Relaxed surfaces of VCuZn2Ni12 (I4/mmm)

Miller indices refer to the conventional cell with roughly a = 7.0 Å, c = 7.0 Å. A slab's termination, or an adsorbate's site, needn't be the most stable one. Unless it was free, the lattice is the bulk crystal's, which may come from another functional.

A (111) slab with NH added as an adsorbate (Cu4HNNi48V4Zn8, net moment 15.8 μB), relaxed in RPBE with the first 32 atoms held:
66
Lattice="10.1642 0 0 5.0821 8.81 0 0 0 20.8236" pbc="T T F"
Zn 7.621 7.349 5.898
Zn 12.708 7.349 5.898
Cu 10.164 2.94 6.001
Ni 1.263 0.748 6.089
Ni 8.901 0.748 6.089
Ni 3.825 0.764 6.097
Ni 6.339 0.764 6.097
Ni 2.561 2.949 6.089
Ni 7.603 2.949 6.089
Ni 3.829 5.122 6.114
Ni 6.335 5.122 6.114
Ni 8.897 5.14 6.105
Ni 11.432 5.14 6.105
Ni 5.082 7.343 6.108
Ni 10.164 7.35 6.104
V 5.082 2.937 6.2
Zn 2.532 1.471 8.144
Ni 5.082 1.479 8.12
Zn 7.633 1.471 8.144
Ni 10.164 1.477 8.131
Ni 3.824 3.675 8.112
Ni 6.34 3.675 8.112
Ni 8.923 3.691 8.114
Ni 11.406 3.691 8.114
Cu 5.082 5.886 8.147
Ni 7.637 5.904 8.123
V 10.164 5.877 8.123
Ni 12.691 5.904 8.123
Ni 6.349 8.074 8.132
Ni 8.894 8.051 8.121
Ni 11.435 8.051 8.121
Ni 13.979 8.074 8.132
Cu 5.086 0.001 10.166
V 10.163 0.011 10.204
Ni 3.837 2.212 10.219
Ni 6.354 2.202 10.179
Ni 8.925 2.195 10.206
Ni 11.416 2.207 10.219
Zn 2.544 4.409 10.217
Ni 5.086 4.397 10.212
Zn 7.635 4.413 10.169
Ni 10.168 4.408 10.188
Ni 6.351 6.645 10.194
Ni 8.897 6.624 10.191
Ni 11.435 6.621 10.189
Ni 13.971 6.632 10.214
Ni 7.609 8.795 10.195
Ni 12.721 8.791 10.199
Ni 1.255 0.75 12.209
Ni 3.816 0.731 12.185
Ni 6.324 0.775 12.198
Ni 8.883 0.756 12.219
Ni 7.589 2.943 12.222
V 5.07 2.961 12.245
Ni 6.366 5.149 12.198
Ni 8.885 5.145 12.228
Ni 11.363 5.177 12.229
Ni 5.077 7.358 12.209
Ni 10.151 7.365 12.21
Ni 2.513 2.924 12.321
Cu 10.144 2.953 12.314
Ni 3.819 5.173 12.308
Zn 7.613 7.356 12.429
Zn 12.693 7.362 12.415
N 3.851 3.654 13.48
H 3.689 3.743 14.486

A (111) slab with NH added as an adsorbate (Cu4HNNi48V4Zn8, net moment 15 μB), relaxed in RPBE with the first 32 atoms held:
66
Lattice="10.1642 0 0 5.0821 8.81 0 0 0 20.8236" pbc="T T F"
Zn 7.621 7.349 5.898
Zn 12.708 7.349 5.898
Cu 10.164 2.94 6.001
Ni 1.263 0.748 6.089
Ni 8.901 0.748 6.089
Ni 3.825 0.764 6.097
Ni 6.339 0.764 6.097
Ni 2.561 2.949 6.089
Ni 7.603 2.949 6.089
Ni 3.829 5.122 6.114
Ni 6.335 5.122 6.114
Ni 8.897 5.14 6.105
Ni 11.432 5.14 6.105
Ni 5.082 7.343 6.108
Ni 10.164 7.35 6.104
V 5.082 2.937 6.2
Zn 2.532 1.471 8.144
Ni 5.082 1.479 8.12
Zn 7.633 1.471 8.144
Ni 10.164 1.477 8.131
Ni 3.824 3.675 8.112
Ni 6.34 3.675 8.112
Ni 8.923 3.691 8.114
Ni 11.406 3.691 8.114
Cu 5.082 5.886 8.147
Ni 7.637 5.904 8.123
V 10.164 5.877 8.123
Ni 12.691 5.904 8.123
Ni 6.349 8.074 8.132
Ni 8.894 8.051 8.121
Ni 11.435 8.051 8.121
Ni 13.979 8.074 8.132
Cu 5.071 0.005 10.182
V 10.168 0.013 10.193
Ni 3.835 2.218 10.205
Ni 6.339 2.2 10.204
Ni 8.926 2.194 10.205
Ni 11.415 2.208 10.215
Ni 5.071 4.412 10.2
Zn 7.626 4.413 10.183
Ni 10.162 4.411 10.19
Zn 12.695 4.405 10.187
Ni 6.353 6.65 10.199
Ni 8.896 6.624 10.189
Ni 11.433 6.624 10.188
Ni 13.973 6.646 10.197
Ni 7.622 8.799 10.209
Ni 12.72 8.789 10.195
Ni 1.219 0.72 12.195
Ni 6.378 0.732 12.181
Ni 8.89 0.744 12.214
Ni 7.612 2.94 12.237
V 5.156 2.986 12.221
Ni 6.348 5.13 12.231
Ni 8.897 5.14 12.236
Ni 11.419 5.137 12.225
Ni 3.82 5.171 12.202
Ni 5.078 7.342 12.217
Ni 10.164 7.345 12.206
Ni 3.83 0.739 12.283
Ni 2.52 2.945 12.318
Cu 10.157 2.947 12.316
Zn 12.699 7.343 12.429
Zn 7.626 7.352 12.418
N 3.904 2.263 13.421
H 3.755 2.174 14.431

A (111) slab with NH2 added as an adsorbate (Cu4H2NNi48V4Zn8, net moment 15.5 μB), relaxed in RPBE with the first 32 atoms held:
67
Lattice="10.1642 0 0 5.0821 8.81 0 0 0 20.8236" pbc="T T F"
Zn 7.621 7.349 5.898
Zn 12.708 7.349 5.898
Cu 10.164 2.94 6.001
Ni 1.263 0.748 6.089
Ni 8.901 0.748 6.089
Ni 3.825 0.764 6.097
Ni 6.339 0.764 6.097
Ni 2.561 2.949 6.089
Ni 7.603 2.949 6.089
Ni 3.829 5.122 6.114
Ni 6.335 5.122 6.114
Ni 8.897 5.14 6.105
Ni 11.432 5.14 6.105
Ni 5.082 7.343 6.108
Ni 10.164 7.35 6.104
V 5.082 2.937 6.2
Zn 2.532 1.471 8.144
Ni 5.082 1.479 8.12
Zn 7.633 1.471 8.144
Ni 10.164 1.477 8.131
Ni 3.824 3.675 8.112
Ni 6.34 3.675 8.112
Ni 8.923 3.691 8.114
Ni 11.406 3.691 8.114
Cu 5.082 5.886 8.147
Ni 7.637 5.904 8.123
V 10.164 5.877 8.123
Ni 12.691 5.904 8.123
Ni 6.349 8.074 8.132
Ni 8.894 8.051 8.121
Ni 11.435 8.051 8.121
Ni 13.979 8.074 8.132
Cu 5.096 0.003 10.181
V 10.151 0.004 10.199
Ni 3.842 2.218 10.228
Ni 6.323 2.217 10.234
Ni 8.926 2.192 10.195
Ni 11.412 2.191 10.206
Ni 5.082 4.409 10.193
Zn 7.634 4.425 10.158
Ni 10.168 4.407 10.192
Zn 12.697 4.413 10.174
Ni 6.345 6.641 10.2
Ni 8.897 6.627 10.189
Ni 11.432 6.621 10.191
Ni 13.971 6.645 10.202
Ni 7.602 8.784 10.183
Ni 12.694 8.802 10.235
Ni 3.755 0.694 12.145
Ni 1.261 0.729 12.213
Ni 8.916 0.746 12.207
Ni 2.566 2.937 12.225
Ni 7.681 2.968 12.167
Ni 3.827 5.111 12.221
Ni 6.339 5.1 12.209
Ni 8.912 5.132 12.226
Ni 11.439 5.132 12.234
Ni 5.076 7.33 12.222
Ni 10.155 7.324 12.204
Ni 6.327 0.782 12.323
V 5.087 2.924 12.274
Cu 10.188 2.938 12.325
Zn 7.608 7.315 12.427
Zn 12.698 7.351 12.417
N 5.595 1.827 13.878
H 4.891 1.353 14.451
H 6.346 2.13 14.504

A (111) slab with NH2 added as an adsorbate (Cu4H2NNi48V4Zn8, net moment 15.5 μB), relaxed in RPBE with the first 32 atoms held:
67
Lattice="10.1642 0 0 5.0821 8.81 0 0 0 20.8236" pbc="T T F"
Zn 7.621 7.349 5.898
Zn 12.708 7.349 5.898
Cu 10.164 2.94 6.001
Ni 1.263 0.748 6.089
Ni 8.901 0.748 6.089
Ni 3.825 0.764 6.097
Ni 6.339 0.764 6.097
Ni 2.561 2.949 6.089
Ni 7.603 2.949 6.089
Ni 3.829 5.122 6.114
Ni 6.335 5.122 6.114
Ni 8.897 5.14 6.105
Ni 11.432 5.14 6.105
Ni 5.082 7.343 6.108
Ni 10.164 7.35 6.104
V 5.082 2.937 6.2
Zn 2.532 1.471 8.144
Ni 5.082 1.479 8.12
Zn 7.633 1.471 8.144
Ni 10.164 1.477 8.131
Ni 3.824 3.675 8.112
Ni 6.34 3.675 8.112
Ni 8.923 3.691 8.114
Ni 11.406 3.691 8.114
Cu 5.082 5.886 8.147
Ni 7.637 5.904 8.123
V 10.164 5.877 8.123
Ni 12.691 5.904 8.123
Ni 6.349 8.074 8.132
Ni 8.894 8.051 8.121
Ni 11.435 8.051 8.121
Ni 13.979 8.074 8.132
V 10.164 0.007 10.203
Ni 3.84 2.219 10.232
Ni 6.324 2.219 10.232
Ni 8.92 2.192 10.203
Ni 11.408 2.192 10.203
Ni 5.082 4.416 10.182
Zn 7.631 4.419 10.166
Ni 10.164 4.405 10.194
Zn 12.697 4.419 10.166
Ni 6.352 6.646 10.201
Ni 8.895 6.621 10.187
Ni 11.433 6.621 10.187
Ni 13.977 6.646 10.201
Ni 7.624 8.797 10.22
Cu 10.164 8.808 10.169
Ni 12.704 8.797 10.22
Ni 1.261 0.739 12.213
Ni 3.825 0.723 12.225
Ni 6.34 0.723 12.225
Ni 8.903 0.739 12.213
Ni 2.525 2.95 12.197
Ni 7.639 2.95 12.197
Ni 3.827 5.108 12.213
Ni 6.337 5.108 12.213
Ni 8.899 5.125 12.23
Ni 11.429 5.125 12.23
Ni 5.082 7.332 12.223
Ni 10.164 7.301 12.196
V 5.082 2.943 12.25
Cu 10.164 2.934 12.328
Zn 7.621 7.334 12.421
Zn 12.707 7.334 12.421
N 5.082 1.722 13.813
H 4.26 1.522 14.394
H 5.904 1.522 14.394
